Relaxed point defects in Zr2Mn2FeSi (Cmcm)

Each is one defect in a periodic cell, named by the atoms that it adds and removes. Nearby atoms may have rearranged, and its site needn't be the most stable one. Unless it was free, the lattice is the bulk crystal's, which may come from another functional.

One Zr vacancy (Fe8Mn16Si8Zr15, net moment 0.5 μB), relaxed in r2SCAN:
47
Lattice="-5.1494 0 8.087 -5.1494 0 -8.087 5.1494 -8.7363 0" pbc="T T T"
Mn -1.309 -8.036 -6.024
Fe -2.621 -5.834 -6.039
Mn -3.895 -3.615 -6.043
Fe -5.149 -1.491 -6.034
Zr 0 -5.846 -4.674
Zr -2.573 -1.463 -4.548
Si 0 -8.732 -4.011
Si -2.57 -4.363 -4.042
Zr -2.57 -7.262 -3.525
Zr -5.149 -2.89 -3.513
Mn -3.873 -5.084 -2.056
Fe 0 -7.253 -2.024
Mn -1.266 -5.143 -2.042
Mn 1.266 -5.143 -2.042
Fe -2.56 -2.878 -2.03
Mn -6.468 -0.734 -2.005
Mn -3.831 -0.734 -2.005
Mn -1.297 -0.745 -2.034
Zr -5.149 -2.996 -0.479
Zr 0 -2.909 -0.499
Zr -2.803 -7.146 -0.416
Zr 2.803 -7.146 -0.416
Si 0 -8.735 -0.003
Si -2.483 -4.322 -0.01
Si 2.483 -4.322 -0.01
Si 0 -0.067 0.012
Zr 0 -5.866 0.468
Zr -7.723 -1.451 0.488
Zr -2.576 -1.451 0.488
Mn -1.319 -7.985 2.004
Mn 1.319 -7.985 2.004
Fe -2.528 -5.834 2.048
Mn -6.462 -3.623 2.021
Mn -3.836 -3.623 2.021
Mn -1.255 -3.615 2.044
Fe -5.149 -1.509 1.994
Mn -3.84 -8.036 2.063
Zr 0 -5.834 3.532
Zr -2.577 -1.463 3.539
Si -2.58 -4.363 4.045
Si -5.149 -0.015 4.012
Zr -5.149 -2.928 4.532
Zr -2.579 -7.262 4.562
Fe 0 -7.269 6.03
Mn -1.276 -5.084 6.031
Fe -2.59 -2.878 6.057
Mn -3.852 -0.745 6.053

One Mn vacancy (Fe8Mn15Si8Zr16, net moment 1.7 μB), relaxed in r2SCAN:
47
Lattice="-5.1494 0 8.087 -5.1494 0 -8.087 5.1494 -8.7363 0" pbc="T T T"
Mn -1.234 -7.986 -6.065
Fe -2.544 -5.856 -6.065
Mn -3.875 -3.617 -6.065
Fe -5.089 -1.451 -6.065
Zr 0.01 -5.81 -4.521
Zr -2.581 -1.489 -4.535
Si -2.558 -4.368 -4.047
Si -5.195 -0.021 -4.001
Zr -2.565 -7.27 -3.549
Zr -5.156 -2.901 -3.538
Fe -0.008 -7.25 -2.017
Mn -3.887 -5.117 -2.036
Mn -1.269 -5.119 -2.02
Mn 1.263 -5.117 -2.007
Fe -2.585 -2.881 -2.031
Mn -6.475 -0.756 -1.999
Mn -1.326 -0.756 -2.045
Mn -3.847 -0.744 -2.032
Zr -2.577 -7.26 -0.538
Zr 2.585 -7.27 -0.494
Zr -5.152 -2.894 -0.496
Zr -0.007 -2.901 -0.506
Si -7.707 -4.368 0.004
Si -2.581 -4.363 -0.013
Si -5.151 -0.004 -0.001
Si -0.046 -0.021 -0.043
Zr -5.139 -5.81 0.477
Zr -0.011 -5.841 0.499
Zr -7.73 -1.489 0.492
Zr -2.574 -1.467 0.496
Mn -1.329 -7.997 2.022
Mn 1.321 -7.991 2.022
Fe -2.617 -5.842 2.022
Mn -6.407 -3.614 2.022
Mn -3.878 -3.627 2.022
Mn -1.259 -3.624 2.022
Fe -5.15 -1.481 2.022
Zr -0.011 -5.841 3.545
Zr -2.574 -1.467 3.547
Si -5.151 -0.004 4.045
Si -2.581 -4.363 4.056
Zr -5.152 -2.894 4.539
Zr -2.577 -7.26 4.582
Fe -0.008 -7.25 6.06
Mn -1.269 -5.119 6.064
Fe -2.585 -2.881 6.074
Mn -3.847 -0.744 6.076

One Fe vacancy (Fe7Mn16Si8Zr16, net moment 0.6 μB), relaxed in r2SCAN:
47
Lattice="-5.1494 0 8.087 -5.1494 0 -8.087 5.1494 -8.7363 0" pbc="T T T"
Mn -1.314 -8.011 -6.065
Fe -2.573 -5.856 -6.065
Mn -3.885 -3.626 -6.065
Fe -5.149 -1.492 -6.065
Zr 0 -5.827 -4.545
Zr -2.614 -1.47 -4.516
Si -2.589 -4.371 -4.033
Si -5.149 -0.004 -4.043
Zr -2.574 -7.266 -3.539
Zr -5.149 -2.909 -3.549
Fe 0 -7.236 -2.053
Mn -3.886 -5.113 -2.014
Mn -1.263 -5.113 -2.03
Mn 1.263 -5.113 -2.03
Fe -2.575 -2.882 -2.022
Mn -6.461 -0.751 -2.031
Mn -3.838 -0.751 -2.031
Mn -1.311 -0.751 -2.012
Zr -5.149 -2.914 -0.562
Zr -2.576 -7.266 -0.504
Zr 2.576 -7.266 -0.504
Zr 0 -2.909 -0.494
Si 0 -8.689 -0.078
Si -2.561 -4.371 -0.01
Si 2.561 -4.371 -0.01
Si 0 -0.004 -0.001
Zr -5.149 -5.827 0.502
Zr 0 -5.837 0.502
Zr -7.763 -1.47 0.472
Zr -2.536 -1.47 0.472
Mn -3.835 -8.011 2.022
Mn -1.302 -8.029 2.022
Mn 1.302 -8.029 2.022
Fe -2.576 -5.856 2.022
Mn -6.435 -3.627 2.022
Mn -3.864 -3.627 2.022
Mn -1.264 -3.626 2.022
Zr 0 -5.837 3.542
Zr -2.536 -1.47 3.571
Si 0 -8.689 4.122
Si -2.561 -4.371 4.054
Zr -2.576 -7.266 4.548
Zr -5.149 -2.914 4.605
Fe 0 -7.236 6.096
Mn -1.263 -5.113 6.073
Fe -2.575 -2.882 6.065
Mn -3.838 -0.751 6.075

One Si vacancy (Fe8Mn16Si7Zr16), relaxed in r2SCAN:
47
Lattice="-5.1494 0 8.087 -5.1494 0 -8.087 5.1494 -8.7363 0" pbc="T T T"
Mn -1.308 -8.014 -6.093
Fe -2.568 -5.857 -6.076
Mn -3.877 -3.609 -6.07
Fe -5.149 -1.494 -6.083
Zr 0 -5.838 -4.555
Zr -2.576 -1.468 -4.535
Si -5.149 -0.007 -4.05
Si -2.569 -4.368 -4.043
Zr -2.575 -7.268 -3.552
Zr -5.149 -2.905 -3.543
Fe 0 -7.252 -2.035
Mn -3.877 -5.128 -2.017
Mn -1.264 -5.113 -2.021
Mn 1.264 -5.113 -2.021
Fe -2.568 -2.88 -2.01
Mn -6.458 -0.746 -2.022
Mn -3.841 -0.746 -2.022
Mn -1.308 -0.723 -1.994
Zr -2.518 -7.24 -0.51
Zr 2.518 -7.24 -0.51
Zr -5.149 -2.911 -0.512
Zr 0 -2.938 -0.506
Si -2.575 -4.368 0
Si 2.575 -4.368 0
Si -5.149 0 0
Zr -5.149 -5.799 0.506
Zr 0 -5.826 0.513
Zr -7.668 -1.497 0.51
Zr -2.631 -1.497 0.51
Mn -3.842 -8.014 1.994
Mn -1.309 -7.991 2.023
Mn 1.309 -7.991 2.023
Fe -2.582 -5.857 2.011
Mn -6.413 -3.624 2.021
Mn -3.886 -3.624 2.021
Mn -1.272 -3.609 2.017
Fe -5.149 -1.484 2.035
Zr 0 -5.831 3.544
Zr -2.574 -1.468 3.552
Si -2.58 -4.368 4.044
Si 0 -8.729 4.05
Zr -2.574 -7.268 4.535
Zr -5.149 -2.899 4.555
Fe 0 -7.242 6.083
Mn -1.273 -5.128 6.07
Fe -2.582 -2.88 6.077
Mn -3.842 -0.723 6.093
